Relaxed crystal structures

NaYMo2O8 (I-4), relaxed in r2SCAN+rVV10:
{"group": "I-4", "cell": {"a": 5.16, "c": 11.169}, "sites": [["Na", "2a", 0, 0, 0], ["Y", "2c", 0, 0.5, 0.25], ["Mo", "2b", 0, 0, 0.5], ["Mo", "2d", 0, 0.5, 0.75], ["O", "8g", 0.1494, 0.2429, 0.4108], ["O", "8g", 0.1626, 0.7449, 0.8328]]}

Y2MoO3(SeO3)3 (P-1), relaxed in r2SCAN+rVV10:
{"group": "P-1", "cell": {"a": 6.477, "b": 7.049, "c": 10.722, "alpha": 84.95, "beta": 73.05, "gamma": 86.65}, "sites": [["Y", "2i", 0.2043, 0.1829, 0.1681], ["Y", "2i", 0.2679, 0.3615, 0.4902], ["Mo", "2i", 0.2775, 0.1082, 0.7937], ["Se", "2i", 0.2057, 0.661, 0.2154], ["Se", "2i", 0.2131, 0.8604, 0.5054], ["Se", "2i", 0.3381, 0.6349, 0.86], ["O", "2i", 0.0418, 0.1905, 0.3935], ["O", "2i", 0.0604, 0.8733, 0.1958], ["O", "2i", 0.0828, 0.6003, 0.3813], ["O", "2i", 0.1004, 0.5003, 0.1474], ["O", "2i", 0.1758, 0.8272, 0.8204], ["O", "2i", 0.2122, 0.1671, 0.955], ["O", "2i", 0.2824, 0.0396, 0.5831], ["O", "2i", 0.3072, 0.3283, 0.7011], ["O", "2i", 0.3577, 0.6623, 0.5415], ["O", "2i", 0.4283, 0.3483, 0.2688], ["O", "2i", 0.4461, 0.7297, 0.964], ["O", "2i", 0.4527, 0.9759, 0.2337]]}

YMo2SbO9 (C2/c), relaxed in r2SCAN+rVV10:
{"group": "C2/c", "cell": {"a": 12.865, "b": 14.02, "c": 10.624, "beta": 124.23}, "sites": [["Y", "4e", 0, 0.1274, 0.25], ["Y", "4e", 0, 0.6716, 0.25], ["Mo", "8f", 0.1537, 0.1067, 0.0298], ["Mo", "8f", 0.2483, 0.1869, 0.6992], ["Sb", "8f", 0.1344, 0.4792, 0.5318], ["O", "8f", 0.0188, 0.4413, 0.6016], ["O", "8f", 0.0779, 0.0134, 0.9024], ["O", "8f", 0.0803, 0.2139, 0.9347], ["O", "8f", 0.1117, 0.2669, 0.2628], ["O", "8f", 0.1383, 0.0892, 0.1834], ["O", "8f", 0.1426, 0.1682, 0.5038], ["O", "8f", 0.1825, 0.2692, 0.7606], ["O", "8f", 0.188, 0.4096, 0.9247], ["O", "8f", 0.2172, 0.4267, 0.2033]]}

YMoN3 (Pna21), relaxed in r2SCAN+rVV10:
{"group": "Pna2_1", "cell": {"a": 5.716, "b": 5.398, "c": 7.816}, "sites": [["Y", "4a", 0.0676, 0.987, 0.255], ["Mo", "4a", 0.0415, 0.4847, 0.0302], ["N", "4a", 0.4758, 0.0941, 0.2551], ["N", "4a", 0.2942, 0.6952, 0.0553], ["N", "4a", 0.3127, 0.6962, 0.4567]]}
